Relaxed crystal structures

NbS2Cl2 (C2/m), relaxed in PBE:
{"group": "C2/m", "cell": {"a": 6.365, "b": 11.184, "c": 8.25, "beta": 113.79}, "sites": [["Nb", "4g", 0, 0.1294, 0], ["S", "4i", 0.3472, 0, 0.1173], ["S", "4i", 0.1649, 0, 0.2695], ["Cl", "8j", 0.2927, 0.2926, 0.1912]]}

WSCl4 (P-1), relaxed in PBE:
{"group": "P-1", "cell": {"a": 7.542, "b": 8.365, "c": 8.584, "alpha": 78.88, "beta": 104.71, "gamma": 118.73}, "sites": [["W", "2i", 0.863, 0.197, 0.7909], ["S", "2i", 0.7021, 0.3539, 0.7222], ["Cl", "2i", 0.8436, 0.1083, 0.0605], ["Cl", "2i", 0.9677, 0.2043, 0.5592], ["Cl", "2i", 0.1975, 0.4054, 0.8794], ["Cl", "2i", 0.6155, 0.9042, 0.741]]}

Cs5Nb2S4Cl9 (Immm), relaxed in PBE:
{"group": "Immm", "cell": {"a": 10.575, "b": 7.51, "c": 16.627}, "sites": [["Nb", "4i", 0, 0, 0.0882], ["S", "8n", 0.0955, 0.2356, 0], ["Cl", "8l", 0, 0.2316, 0.2002], ["Cl", "8m", 0.2422, 0, 0.1276], ["Cl", "2c", 0.5, 0.5, 0], ["Cs", "2b", 0.5, 0, 0], ["Cs", "8m", 0.2761, 0.5, 0.1644]]}

MoS2Cl3 (Immm), relaxed in PBE:
{"group": "Immm", "cell": {"a": 9.312, "b": 9.653, "c": 6.809}, "sites": [["Mo", "4i", 0, 0, 0.2037], ["S", "8n", 0.1084, 0.1778, 0], ["Cl", "4h", 0, 0.1644, 0.5], ["Cl", "8m", 0.2638, 0, 0.269]]}

MoS2Cl3 (P-1), relaxed in PBE:
{"group": "P-1", "cell": {"a": 6.242, "b": 8.026, "c": 7.61, "alpha": 62.25, "beta": 96.01, "gamma": 88.51}, "sites": [["Mo", "2i", 0.1944, 0.0889, 0.0007], ["S", "2i", 0.1618, 0.7483, 0.1123], ["S", "2i", 0.0632, 0.843, 0.2949], ["Cl", "2i", 0.5644, 0.9904, 0.2089], ["Cl", "2i", 0.317, 0.3914, 0.8048], ["Cl", "2i", 0.1615, 0.2212, 0.2328]]}

Cs2NbSCl5 (I4mm), relaxed in PBE:
{"group": "I4mm", "cell": {"a": 7.452, "c": 10.965}, "sites": [["Nb", "2a", 0, 0, 0.022], ["S", "2a", 0, 0, 0.2233], ["Cl", "2a", 0, 0, 0.783], ["Cl", "8c", 0.2293, 0.2293, -0.0006], ["Cs", "4b", 0, 0.5, 0.2527]]}

Cs2SCl4 (P4/mmm), relaxed in PBE:
{"group": "P4/mmm", "cell": {"a": 7.568, "c": 4.808}, "sites": [["S", "1a", 0, 0, 0], ["Cl", "4j", 0.2225, 0.2225, 0], ["Cs", "2e", 0, 0.5, 0.5]]}

VS2Cl2 (C2/m), relaxed in PBE:
{"group": "C2/m", "cell": {"a": 6.203, "b": 10.803, "c": 8.179, "beta": 114.29}, "sites": [["V", "4g", 0, 0.1289, 0], ["S", "4i", 0.3367, 0, 0.1093], ["S", "4i", 0.1516, 0, 0.2594], ["Cl", "8j", 0.2867, 0.2918, 0.1857]]}

Tl5Nb2S4Cl9 (Immm), relaxed in PBE:
{"group": "Immm", "cell": {"a": 9.824, "b": 7.214, "c": 15.893}, "sites": [["Nb", "4i", 0, 0, 0.0916], ["S", "8n", 0.1028, 0.2463, 0], ["Cl", "8l", 0, 0.2395, 0.2092], ["Cl", "8m", 0.2581, 0, 0.1347], ["Cl", "2c", 0.5, 0.5, 0], ["Tl", "2b", 0.5, 0, 0], ["Tl", "8m", 0.2817, 0.5, 0.168]]}

TaS2Cl2 (C2/m), relaxed in PBE:
{"group": "C2/m", "cell": {"a": 6.326, "b": 11.179, "c": 8.239, "beta": 113.61}, "sites": [["Ta", "4g", 0, 0.1287, 0], ["S", "4i", 0.3501, 0, 0.1164], ["S", "4i", 0.1659, 0, 0.2706], ["Cl", "8j", 0.2945, 0.2909, 0.1908]]}
